Relaxed structures: Zn0.5Cd0.5Se/Zn0.5625Cd0.3125Mg0.125Se0.375Te0.625 on InP(001)

Each layer is strained to the substrate's lattice, and an alloy is one quasirandom cell.

A superlattice of the two layers (Cd21Mg2Se33Te15Zn25), relaxed in r2SCAN:
96
Lattice="8.3226 0 0 0 8.3226 0 0 0 36.6805" pbc="T T T"
Zn 0.02 0.138 0.774
Cd 0.016 4.005 0.762
Cd 4.131 0.048 0.877
Cd 4.136 4.105 0.871
Se 6.38 0.155 2.249
Se 1.93 0.031 2.332
Se 6.267 4.041 2.389
Se 2.042 4.152 2.458
Zn 2.004 6.285 3.725
Cd 6.305 6.301 3.741
Zn 2.037 2.054 3.754
Zn 6.284 2.052 3.78
Se 4.151 1.97 5.025
Se 4.033 6.36 5.099
Se 0.007 2.084 5.166
Se 0.12 6.244 5.279
Zn 4.112 0.031 6.511
Cd 4.106 4.138 6.533
Zn 0.03 0.039 6.551
Zn 0.03 4.126 6.563
Se 6.225 0.005 7.795
Se 2.08 0.123 7.923
Se 6.342 4.169 7.936
Se 1.957 4.055 8.066
Zn 2.044 2.04 9.454
Cd 6.279 2.035 9.478
Cd 2.035 6.3 9.455
Cd 6.28 6.301 9.473
Se 4.036 2.064 10.865
Se 0.126 1.945 10.989
Se 4.152 6.254 11.001
Se 0.003 6.362 11.127
Zn 0.041 0.033 12.534
Cd 0.049 4.111 12.499
Cd 4.087 4.114 12.51
Cd 4.087 0.044 12.562
Se 6.351 0.119 13.928
Se 6.233 4.051 14.017
Se 1.939 8.316 14.104
Se 2.067 4.168 14.191
Zn 6.276 2.058 15.41
Cd 6.27 6.274 15.43
Zn 2.033 2.059 15.468
Zn 2.038 6.263 15.505
Se 4.178 2 16.698
Se 8.288 2.137 16.843
Se 4.061 6.321 16.876
Se 0.082 6.163 16.982
Cd 4.176 4.098 18.271
Zn 8.307 4.108 18.309
Cd 8.317 0.034 18.46
Cd 4.163 0.08 18.515
Te 1.984 3.992 19.958
Te 6.334 4.143 20.019
Se 6.261 0.023 20.117
Se 2.056 0.133 20.078
Cd 2.09 6.271 21.505
Zn 6.267 6.323 21.486
Zn 6.335 2.002 21.572
Zn 1.951 1.995 21.65
Te 4.176 2.055 23.049
Se 8.281 2 23.114
Te 4.288 6.27 23.17
Te 8.227 6.283 23.188
Zn 8.275 4.028 24.504
Zn 4.247 4.12 24.61
Zn 8.285 0.087 24.71
Mg 4.228 0.057 24.925
Te 2.063 4.169 26.024
Se 1.973 0.044 26.117
Te 6.299 4.116 26.231
Se 6.392 0.041 26.317
Mg 2.022 6.364 27.641
Zn 6.32 6.319 27.707
Zn 6.376 2.006 27.795
Cd 1.944 2.066 27.829
Te 4.274 2.005 29.313
Te 4.217 6.329 29.265
Se 8.189 2.119 29.436
Te 8.286 6.184 29.415
Zn 8.236 4.06 30.921
Cd 4.241 4.176 31.005
Cd 8.257 0.068 31.1
Cd 4.229 0.005 31.239
Te 1.951 4.004 32.546
Se 2.037 0.11 32.679
Te 6.378 4.146 32.767
Se 6.297 0.013 32.869
Cd 2.031 6.263 34.137
Zn 1.947 1.989 34.234
Zn 6.327 6.321 34.248
Zn 6.368 1.998 34.311
Te 4.127 2.074 35.661
Se 0.028 1.953 35.778
Te 4.243 6.239 35.791
Te 8.276 6.338 35.957
